Relaxed structures: amorphous Co69B21Fe10

A learned potential made each cell by melting and quenching, and DFT then relaxed it at 0 K.

A cell of the glass, with its volume free (21 B, 69 Co and 10 Fe atoms), relaxed in r2SCAN:
100
Lattice="9.9302 0 0 0 9.9302 0 0 0 9.9302" pbc="T T T"
B 6.157 5.685 0.004
B 9.548 1.778 0.128
Co 1.784 1.767 0.19
Co 5.789 3.325 0.2
Co 6.266 0.906 0.498
Co 3.31 3.473 0.522
B 1.55 4.614 0.735
Co 8.277 5.59 0.705
B 5.783 8.805 0.699
Co 7.986 2.756 1.047
Co 9.624 8.086 1.094
Co 3.94 1.253 1.24
Co 4.587 5.209 1.179
Co 2.583 6.425 1.373
Co 2.021 9.703 1.626
Co 0.475 3.08 1.703
Co 3.973 8.472 1.718
Co 9.518 0.707 1.841
Co 6.064 6.951 1.756
Co 7.452 9.078 2.014
B 5.582 0.053 2.186
B 7.508 1.112 2.162
B 8.842 4.245 2.192
Fe 6.734 4.549 2.258
Co 0.396 5.568 2.262
Co 5.843 2.231 2.546
Co 2.575 4.282 2.527
Fe 8.237 6.861 2.74
Co 1.436 7.805 2.793
Co 1.996 1.775 2.938
B 3.85 2.605 2.854
Co 4.157 6.514 3.168
Co 8.455 2.558 3.323
Co 4.046 0.521 3.418
Co 9.44 8.914 3.478
Co 4.757 4.265 3.56
Co 5.557 8.508 3.634
B 1.592 9.713 3.745
Co 0.701 3.743 4.018
B 0.104 6.588 4.013
Co 6.373 6.057 4.072
B 7.49 8.5 4.09
Fe 8.61 4.846 4.217
Fe 6.971 0.671 4.299
Co 0.165 1.193 4.278
Co 2.111 5.897 4.269
Co 3.112 8.422 4.317
Co 2.95 3.42 4.725
Co 6.702 3.39 4.671
Co 4.871 1.991 4.966
B 4.579 9.477 5.189
Fe 8.403 7.123 5.32
Co 0.934 8.019 5.268
Co 2.507 0.811 5.351
Fe 4.533 7.072 5.698
Co 8.862 9.503 5.684
Co 8.51 2.241 5.807
Co 5.067 4.802 5.902
Co 0.325 5.572 5.906
B 6.502 6.617 5.907
B 2.517 7.002 5.945
Co 6.37 8.687 6.007
B 0.472 0.985 6.22
Co 1.196 2.891 6.168
Co 7.506 4.962 6.317
Co 2.734 5.1 6.664
Co 3.658 2.874 6.827
B 9.647 7.691 6.831
Co 2.961 8.825 6.812
Fe 4.774 0.585 6.955
Co 7.378 0.658 7.072
Fe 6.174 2.913 7.083
Co 9.268 3.823 7.286
Co 0.658 9.342 7.402
Co 1.4 7.026 7.618
B 4.69 8.197 7.628
B 3.545 6.837 7.657
Co 8.036 8.379 7.679
Co 2.338 1.058 7.774
B 0.9 5.116 7.904
Fe 6.179 6.617 7.862
Co 8.907 6.152 8.011
Co 0.047 1.677 8.082
Co 1.921 3.439 8.422
Co 4.708 4.617 8.436
B 6.087 1.266 8.502
Co 6.039 9.173 8.63
Co 7.282 4.522 8.729
Co 7.832 2.245 8.756
Co 4.246 2.034 8.896
B 9.786 7.981 8.853
Co 2.717 5.588 9.126
Co 3.762 9.667 9.305
Fe 9.714 3.929 9.525
Co 4.606 7.226 9.591
Co 2.146 8.025 9.647
Co 0.673 9.824 9.641
Co 8.308 9.813 9.597
Co 0.53 6.187 9.804
Co 7.423 7.57 9.835

A cell of the glass, with its volume free (21 B, 69 Co and 10 Fe atoms), relaxed in r2SCAN:
100
Lattice="9.944 0 0 0 9.944 0 0 0 9.944" pbc="T T T"
Co 9.465 3.021 0.118
Co 4.92 6.611 0.127
Co 3.223 1.606 0.258
Co 8.369 7.045 0.263
B 6.114 4.843 0.401
Co 0.327 5.306 0.37
B 5.164 2.039 0.487
Fe 1.914 9.622 0.816
B 1.427 2.224 0.871
Fe 2.73 5.764 0.856
B 8.205 9.218 0.929
Co 6.462 0.625 1.104
Co 7.991 4.518 1.109
B 3.251 7.957 1.064
Co 6.286 8.212 1.135
Co 1.006 7.376 1.314
Co 9.88 0.974 1.421
B 4.652 5.135 1.548
Co 4.263 9.653 1.716
Co 7.987 2.27 1.811
Co 2.929 3.588 1.868
B 9.778 8.956 1.916
Co 5.715 3.426 1.953
B 4.507 1.712 2.105
Co 6.474 5.922 2.171
Fe 0.365 3.357 2.328
Co 9.322 5.718 2.523
Co 4.431 7.272 2.505
Fe 2.407 1.301 2.578
Fe 8.16 7.706 2.621
Co 8.113 0.04 2.976
Co 1.647 5.323 3.123
Co 2.729 8.869 3.293
Co 5.938 8.997 3.317
Co 7.951 4.021 3.385
Co 4.087 5.118 3.489
Co 0.537 0.099 3.552
Fe 6.437 1.809 3.612
Co 0.575 7.577 3.567
Co 3.997 2.708 3.845
Co 9.078 1.902 4.074
Fe 4.407 0.439 4.311
Co 6.254 6.68 4.323
Co 5.988 4.235 4.417
Co 2.861 6.91 4.446
Co 1.562 2.553 4.463
B 7.438 8.414 4.477
B 2.198 0.564 4.588
Co 0.019 4.32 4.565
Fe 8.524 6.427 4.822
B 1.299 8.805 5.051
Co 7.077 0.311 5.336
Co 9.215 8.781 5.311
Co 4.83 8.088 5.374
B 4.254 3.79 5.475
Co 2.395 4.725 5.551
Co 7.667 3.095 5.691
Co 0.739 6.603 5.716
Co 5.418 2.099 5.897
B 9.783 2.665 5.854
Co 4.684 5.72 6.008
Co 2.957 9.293 5.958
Co 0.781 0.795 6.111
B 8.683 1.274 6.083
Fe 3.144 1.757 6.186
B 5.778 4.011 6.501
Co 7.099 5.681 6.548
Co 7.087 8.106 6.464
Co 9.344 4.813 6.647
Co 2.849 6.978 6.747
Co 5.232 9.742 7.018
Co 1.354 3.207 7.067
Co 0.974 8.474 7.275
Co 3.87 3.674 7.428
Co 8.849 9.766 7.473
Co 6.985 1.316 7.554
B 7.114 3.568 7.606
Co 8.917 7.193 7.671
Co 5.28 7.297 7.749
B 3.713 8.46 7.687
Co 8.942 2.611 7.768
Co 1.152 5.785 8.02
Fe 2.62 0.14 8.189
B 2.749 2.235 8.271
Co 4.83 1.724 8.4
Co 5.806 4.972 8.357
Co 3.444 5.633 8.44
B 0.204 4.101 8.501
B 7.056 6.686 8.569
Co 8.251 4.944 8.752
Co 0.856 1.417 8.918
Co 7.102 8.809 8.886
Co 2.399 7.761 9.183
B 0.378 7.114 9.262
Co 1.974 3.697 9.445
Co 4.583 9.194 9.415
Co 8.297 0.962 9.531
Co 6.815 2.912 9.565
Co 9.845 9.012 9.573
Co 4.362 3.827 9.846

A cell of the glass, with its volume free (21 B, 69 Co and 10 Fe atoms), relaxed in r2SCAN:
100
Lattice="9.9251 0 0 0 9.9251 0 0 0 9.9251" pbc="T T T"
Co 7.766 6.392 0.141
Co 3.549 0.775 0.206
Co 0.27 5.845 0.162
B 4.788 4.34 0.41
Fe 7.502 0.824 0.496
Co 5.482 2.263 0.517
Co 8.983 2.912 0.528
Co 8.982 8.577 0.468
Fe 1.381 9.418 0.519
Co 6.933 4.184 0.738
Fe 2.228 7.248 1.012
B 2.032 5.172 1.163
B 9.586 0.604 1.308
Co 1.383 1.806 1.268
Co 3.103 3.493 1.279
B 4.519 7.845 1.268
Co 6.825 8.244 1.429
Co 4.036 5.8 1.647
Co 5.66 0.29 2.145
Co 0.584 4.105 2.102
Co 6.282 6.13 2.104
B 8.477 3.818 2.16
Co 8.719 5.84 2.199
B 0.97 6.097 2.212
Co 3.14 9.266 2.21
Co 7.05 2.329 2.491
Co 5.114 3.69 2.543
Fe 0.261 8.086 2.491
Co 8.17 0.011 2.622
Co 3.698 1.647 2.565
Co 9.398 2.047 2.77
B 7.089 4.55 2.921
Co 0.985 0.292 3.089
Co 5.08 7.92 3.213
Co 2.581 4.775 3.351
Fe 2.744 7.098 3.356
Co 1.807 2.611 3.51
Co 7.993 7.688 3.499
B 4.568 9.862 3.81
Fe 4.846 5.495 3.988
Co 0.393 6.086 4.11
Co 5.384 1.737 4.217
Fe 8.922 3.977 4.197
Co 6.636 9.441 4.424
Co 2.807 0.631 4.662
Co 7.784 1.593 4.701
Co 6.599 3.727 4.661
Co 7.025 6.071 4.726
Co 1.498 8.492 4.723
B 3.67 8.612 4.675
Co 9.141 9.568 4.704
Co 3.768 3.318 4.898
Co 0.258 1.835 5.04
B 9.413 7.585 5.151
Co 1.104 4.215 5.477
Co 2.99 5.949 5.459
B 2.094 2.381 5.626
Co 5.183 7.39 5.596
Co 4.903 0.035 5.933
B 1.377 0.545 6.229
Co 8.766 5.697 6.193
Co 7.661 8.154 6.162
Co 5.18 4.831 6.252
Co 0.929 6.71 6.348
Co 6.412 2.392 6.508
Co 8.826 3.342 6.519
B 6.844 0.277 6.569
Co 2.963 8.449 6.636
Co 0.172 8.861 6.744
Co 8.89 0.999 6.797
B 7.101 4.399 6.814
Co 3.343 1.46 6.883
B 4.617 2.978 7.092
Co 2.903 4.04 7.076
Co 1.077 2.316 7.411
B 2.315 5.911 7.482
Co 6.685 6.329 7.499
Co 4.201 6.528 7.57
Co 5.635 8.542 7.666
Co 0.534 4.87 7.807
B 3.943 9.749 8.009
Co 1.873 0 8.179
Co 5.428 1.185 8.216
Co 8.958 7.179 8.161
Co 7.829 9.528 8.287
B 9.457 3.008 8.453
Co 5.623 4.112 8.51
Co 7.535 2.354 8.61
Co 8.206 4.678 8.581
Fe 1.415 7.439 8.617
B 9.923 9.033 8.674
Fe 3.537 2.83 8.97
B 7.042 7.882 9.036
Co 9.762 1.02 9.224
B 1.81 1.625 9.242
Co 3.019 5.337 9.319
Co 3.544 8.283 9.348
Co 1.232 3.596 9.635
Fe 5.385 6.5 9.645
Co 5.552 9.388 9.833

A cell of the glass, with its volume free (21 B, 69 Co and 10 Fe atoms), relaxed in r2SCAN:
100
Lattice="9.9271 0 0 0 9.9271 0 0 0 9.9271" pbc="T T T"
Co 3.068 8.205 0.055
B 9.503 2.668 0.273
Co 7.405 2.826 0.357
B 2.361 1.421 0.641
Co 7.141 7.619 0.825
Co 3.324 4.827 0.973
B 1.277 5.291 0.991
Co 6.581 0.199 1.138
Co 4.265 0.529 1.102
Co 0.393 1.06 1.191
Co 7.529 5.258 1.231
Co 1.445 3.207 1.278
Co 4.887 7.994 1.589
Fe 1.102 8.697 1.578
Co 8.652 9.281 1.584
Co 5.592 4.172 1.725
Co 9.536 6.65 1.669
B 4.675 6.07 1.843
Co 9.245 3.989 2.076
Fe 2.611 6.874 2.076
B 3.206 8.995 2.113
Co 3.745 2.772 2.172
Fe 8.357 1.878 2.372
Co 2.296 0.971 2.606
Co 5.848 1.943 2.646
B 6.552 8.471 2.598
Co 1.239 5.014 2.912
Co 6.366 6.425 2.912
B 0.63 2.234 2.998
Co 4.833 9.676 3.294
Fe -0.001 0.023 3.398
Fe 7.193 4.052 3.438
Co 3.981 4.969 3.387
Co 7.288 0.127 3.518
Co 8.404 7.938 3.556
Co 0.736 7.278 3.769
Co 8.819 5.665 3.953
Co 4.204 7.287 3.997
Co 2.302 9.012 3.983
Co 2.257 3.277 4.117
B 2.502 6.152 4.107
B 7.126 2.167 4.244
Co 9.554 3.299 4.41
Co 3.713 1.401 4.473
Co 5.114 3.324 4.749
Co 6.197 8.203 4.708
Co 1.218 1.278 4.962
Co 8.671 1.122 5.087
Co 6.144 5.571 5.089
Co 1.048 5.204 5.152
Co 5.991 0.846 5.311
Co 0.05 8.84 5.505
Co 4.155 9.168 5.579
B 7.787 9.282 5.556
B 3.341 2.872 5.823
Fe 3.483 5.07 5.817
Co 2.369 7.36 5.785
B 0.064 6.827 5.875
Co 7.975 7.206 5.916
Co 7.2 3.224 6.034
B 1.95 9.461 6.03
B 9.22 2.551 6.297
Fe 8.873 4.813 6.274
Fe 1.222 3.224 6.586
Co 5.04 7.052 6.637
Co 2.848 1.139 6.768
B 6.942 5.795 6.938
Co 5.134 2.28 7.009
Co 6.254 9.063 7.045
Co 0.284 0.83 7.167
Fe 7.65 1.14 7.231
Co 1.261 5.69 7.323
B 4.747 0.362 7.375
Co 5.311 4.68 7.457
Co 8.631 8.934 7.496
Fe 1.047 8.156 7.642
Co 3.328 8.852 7.699
Co 3.248 3.343 7.756
Co 9.153 6.463 7.896
B 6.705 2.898 8.217
Co 8.883 2.994 8.181
Co 3.295 6.487 8.206
Co 6.98 7.245 8.371
Co 7.315 4.807 8.705
Co 6.076 1.018 8.925
Co 1.205 2.168 8.946
Co 3.61 1.147 8.961
B 3.939 4.744 9.019
Co 1.826 4.516 9.097
B 7.293 9.221 9.15
Co 5.246 8.689 9.257
Co 1.461 9.754 9.26
Co 8.695 0.808 9.431
Co 5.076 3.181 9.581
Co 9.251 8.257 9.584
B 8.395 6.381 9.744
Co 1.204 6.847 9.655
Co 9.548 4.705 9.768
Co 5.26 6.097 9.786
B 3.031 2.973 9.872
